Relaxed structures: P63/mmc WSe2(0001) on R-3m NaYS2(10-14)

10 cells of WSe2(0001) on 3 of NaYS2(10-14), with [5-4-10] along [3-2-1-1]; the film is strained by +2.4% and −1.6% in the plane and +0.2% along its normal. The learned potential PET-MAD placed the film on the substrate, for up to three pairs of terminations. DFT then relaxed up to 6 Å on each side of the interface, with the rest of the substrate held and the rest of the film rigid, and the same atoms of each slab alone.

The interface (21 Na, 42 S, 80 Se, 40 W and 21 Y atoms), relaxed in r2SCAN+rVV10:
204
Lattice="3.9587 7.9919 0 -7.9174 7.9919 0 0 0 57.6" pbc="T T F"
S -5.935 6.346 7.096
S -1.977 6.346 7.096
S 1.982 6.346 7.096
Na -3.955 4.248 7.217
Na 0.003 4.247 7.217
Na -3.955 12.239 7.217
S -1.979 2.053 7.294
S -5.938 10.045 7.294
S -1.979 10.045 7.294
Y 0.002 0.126 7.38
Y -3.957 8.118 7.38
Y 0.002 8.118 7.38
S 0 0.292 10.02
Y -1.979 2.21 10.025
Na -5.94 6.169 10.013
Na -1.981 6.169 10.013
Na 1.978 6.169 10.013
S -3.959 8.284 10.02
S 0 8.284 10.02
Y -5.938 10.202 10.025
Y -1.979 10.202 10.025
S -3.96 4.085 10.115
S -0.001 4.085 10.115
S -3.96 12.077 10.115
S -1.979 2.248 12.786
S -5.938 10.239 12.786
S -1.979 10.239 12.786
Na 0 0.148 12.856
Y -3.959 4.144 12.856
Y 0 4.144 12.856
S -5.938 6.041 12.927
S -1.979 6.041 12.927
S 1.979 6.041 12.927
Na -3.959 8.14 12.856
Na 0 8.14 12.856
Y -3.959 12.136 12.856
S -3.959 4.208 15.598
S 0 4.208 15.598
S -3.959 12.2 15.598
S 0 0.01 15.739
Na -1.979 2.109 15.669
Y -5.938 6.105 15.669
Y -1.979 6.105 15.669
Y 1.979 6.105 15.669
S -3.959 8.002 15.739
S 0 8.002 15.739
Na -5.938 10.101 15.669
Na -1.979 10.101 15.669
S -5.938 6.169 18.41
S -1.979 6.169 18.41
S 1.979 6.169 18.41
Y 0 0.074 18.481
Na -3.959 4.07 18.481
Na 0 4.07 18.481
Y -3.959 8.066 18.481
Y 0 8.066 18.481
Na -3.959 12.062 18.481
S -5.938 9.963 18.551
S -1.979 9.963 18.551
S 1.979 9.963 18.551
S 0.005 0.13 21.22
S -3.959 8.124 21.222
S -0.005 8.124 21.224
Y -1.978 2 21.299
S -0.001 3.918 21.331
Na -5.934 6.032 21.306
Na -1.981 6.031 21.306
Na 1.973 6.039 21.303
Y -5.937 10.001 21.299
Y -1.982 9.999 21.303
S -3.96 11.917 21.333
S 0.001 11.906 21.338
S -1.964 2.124 24.03
Y -3.956 4.05 23.983
Y -0.001 4.065 23.976
S -5.927 10.14 24.037
S -1.993 10.138 24.049
Y -3.97 12.076 23.98
Na -3.96 7.948 24.088
Na -0.011 7.951 24.117
Na -3.952 15.941 24.091
S -1.984 5.846 24.179
S 1.962 5.876 24.17
S -1.97 13.843 24.179
Se 0.542 2.36 27.37
Se -2.629 3.172 27.378
Se -0.24 5.544 27.368
Se -3.417 6.356 27.379
Se -6.569 7.162 27.374
Se 2.141 7.956 27.361
Se -1.03 8.749 27.374
Se -4.194 9.545 27.377
Se -1.814 11.953 27.387
Se -4.969 12.735 27.375
W -1.294 1.816 29.031
W 1.093 4.207 29.032
W -2.082 5.016 29.038
W -5.248 5.815 29.045
W 0.303 7.403 29.026
W -2.87 8.203 29.041
W -6.039 9.01 29.036
W -0.496 10.601 29.046
W -3.654 11.394 29.047
W -4.45 14.603 29.029
Se 0.547 2.361 30.693
Se -2.614 3.16 30.698
Se -0.233 5.555 30.69
Se -3.407 6.356 30.705
Se -6.579 7.161 30.7
Se 2.136 7.952 30.689
Se -1.024 8.741 30.696
Se -4.199 9.545 30.702
Se -1.82 11.948 30.707
Se -4.987 12.749 30.693
Se -1.283 1.805 33.928
Se 1.093 4.202 33.928
Se -2.075 5.001 33.928
Se -5.241 5.801 33.928
Se 0.301 7.399 33.928
Se -2.866 8.198 33.928
Se -6.033 8.997 33.928
Se -0.491 10.596 33.928
Se -3.658 11.395 33.928
Se -4.45 14.592 33.928
W 0.557 2.35 35.591
W -2.61 3.149 35.591
W -0.235 5.547 35.591
W -3.402 6.346 35.591
W -6.569 7.145 35.591
W 2.141 7.944 35.591
W -1.026 8.743 35.591
W -4.193 9.543 35.591
W -1.818 11.94 35.591
W -4.985 12.739 35.591
Se -1.283 1.805 37.254
Se 1.092 4.203 37.254
Se -2.075 5.002 37.254
Se -5.242 5.801 37.254
Se 0.3 7.399 37.254
Se -2.867 8.199 37.254
Se -6.034 8.998 37.254
Se -0.492 10.596 37.254
Se -3.659 11.395 37.254
Se -4.45 14.592 37.254
Se 0.564 2.346 40.483
Se -2.603 3.145 40.483
Se -0.228 5.543 40.483
Se -3.395 6.342 40.483
Se -6.562 7.141 40.483
Se 2.147 7.94 40.483
Se -1.02 8.739 40.483
Se -4.187 9.538 40.483
Se -1.811 11.936 40.483
Se -4.978 12.735 40.483
W -1.277 1.8 42.145
W 1.099 4.197 42.145
W -2.068 4.997 42.145
W -5.235 5.796 42.145
W 0.307 7.394 42.145
W -2.86 8.193 42.145
W -6.027 8.993 42.145
W -0.485 10.591 42.145
W -3.652 11.39 42.145
W -4.444 14.587 42.145
Se 0.564 2.345 43.808
Se -2.603 3.144 43.808
Se -0.228 5.542 43.808
Se -3.395 6.341 43.808
Se -6.562 7.14 43.808
Se 2.147 7.94 43.808
Se -1.019 8.739 43.808
Se -4.186 9.538 43.808
Se -1.811 11.936 43.808
Se -4.978 12.735 43.808
Se -1.271 1.789 47.128
Se 1.104 4.186 47.128
Se -2.062 4.985 47.128
Se -5.23 5.784 47.128
Se 0.313 7.383 47.128
Se -2.854 8.182 47.128
Se -6.021 8.981 47.128
Se -0.479 10.58 47.128
Se -3.646 11.379 47.128
Se -4.438 14.575 47.128
W 0.569 2.334 48.784
W -2.598 3.134 48.784
W -0.223 5.531 48.784
W -3.39 6.33 48.784
W -6.557 7.13 48.784
W 2.152 7.929 48.784
W -1.015 8.728 48.784
W -4.182 9.527 48.784
W -1.806 11.925 48.784
W -4.973 12.724 48.784
Se -1.27 1.79 50.445
Se 1.105 4.188 50.445
Se -2.062 4.987 50.445
Se -5.229 5.786 50.445
Se 0.314 7.385 50.445
Se -2.853 8.184 50.445
Se -6.02 8.983 50.445
Se -0.478 10.581 50.445
Se -3.645 11.381 50.445
Se -4.437 14.577 50.445

The strained slab of P63/mmc WSe2(0001) alone (80 Se and 40 W atoms), relaxed in r2SCAN+rVV10:
120
Lattice="3.9587 7.9919 0 -7.9174 7.9919 0 0 0 38.4" pbc="T T F"
Se 0.549 2.354 7.642
Se -2.618 3.154 7.642
Se -0.243 5.551 7.643
Se -3.41 6.35 7.642
Se -6.577 7.15 7.642
Se 2.132 7.949 7.642
Se -1.035 8.748 7.642
Se -4.202 9.547 7.642
Se -1.826 11.945 7.642
Se -4.993 12.744 7.642
W -1.29 1.809 9.302
W 1.085 4.207 9.302
W -2.082 5.006 9.302
W -5.248 5.805 9.302
W 0.294 7.403 9.302
W -2.873 8.203 9.302
W -6.04 9.002 9.302
W -0.498 10.6 9.302
W -3.665 11.399 9.302
W -4.457 14.596 9.302
Se 0.549 2.354 10.964
Se -2.618 3.153 10.964
Se -0.243 5.551 10.964
Se -3.41 6.35 10.964
Se -6.577 7.149 10.964
Se 2.133 7.948 10.964
Se -1.035 8.748 10.964
Se -4.201 9.547 10.964
Se -1.826 11.944 10.964
Se -4.993 12.744 10.964
Se -1.3 1.771 14.263
Se 1.075 4.168 14.263
Se -2.092 4.967 14.263
Se -5.258 5.766 14.263
Se 0.284 7.365 14.263
Se -2.883 8.164 14.263
Se -6.05 8.963 14.263
Se -0.508 10.562 14.263
Se -3.675 11.361 14.263
Se -4.467 14.557 14.263
W 0.54 2.316 15.926
W -2.627 3.115 15.926
W -0.252 5.512 15.926
W -3.419 6.312 15.926
W -6.586 7.111 15.926
W 2.124 7.91 15.926
W -1.043 8.709 15.926
W -4.21 9.508 15.926
W -1.835 11.906 15.926
W -5.002 12.705 15.926
Se -1.3 1.771 17.589
Se 1.075 4.168 17.589
Se -2.092 4.968 17.589
Se -5.259 5.767 17.589
Se 0.283 7.365 17.589
Se -2.884 8.165 17.589
Se -6.051 8.964 17.589
Se -0.509 10.562 17.589
Se -3.676 11.361 17.589
Se -4.467 14.558 17.589
Se 0.547 2.311 20.817
Se -2.62 3.111 20.817
Se -0.245 5.508 20.817
Se -3.412 6.308 20.817
Se -6.579 7.107 20.817
Se 2.13 7.906 20.817
Se -1.037 8.705 20.817
Se -4.204 9.504 20.817
Se -1.829 11.902 20.817
Se -4.996 12.701 20.817
W -1.294 1.766 22.48
W 1.082 4.163 22.48
W -2.085 4.963 22.48
W -5.252 5.762 22.48
W 0.29 7.36 22.48
W -2.877 8.159 22.48
W -6.044 8.958 22.48
W -0.502 10.557 22.48
W -3.669 11.356 22.48
W -4.461 14.553 22.48
Se 0.547 2.311 24.143
Se -2.62 3.11 24.143
Se -0.245 5.508 24.143
Se -3.412 6.307 24.143
Se -6.579 7.106 24.143
Se 2.13 7.905 24.143
Se -1.037 8.705 24.143
Se -4.204 9.504 24.143
Se -1.828 11.901 24.143
Se -4.995 12.701 24.143
Se -1.288 1.754 27.462
Se 1.087 4.152 27.462
Se -2.08 4.951 27.462
Se -5.247 5.75 27.462
Se 0.296 7.349 27.462
Se -2.871 8.148 27.462
Se -6.038 8.947 27.462
Se -0.496 10.545 27.462
Se -3.663 11.345 27.462
Se -4.455 14.541 27.462
W 0.552 2.3 29.119
W -2.615 3.099 29.119
W -0.24 5.497 29.119
W -3.407 6.296 29.119
W -6.574 7.095 29.119
W 2.135 7.894 29.119
W -1.032 8.694 29.119
W -4.199 9.493 29.119
W -1.824 11.89 29.119
W -4.99 12.69 29.119
Se -1.287 1.756 30.779
Se 1.088 4.154 30.779
Se -2.079 4.953 30.779
Se -5.246 5.752 30.779
Se 0.297 7.351 30.779
Se -2.87 8.15 30.779
Se -6.037 8.949 30.779
Se -0.495 10.547 30.779
Se -3.662 11.346 30.779
Se -4.454 14.543 30.779
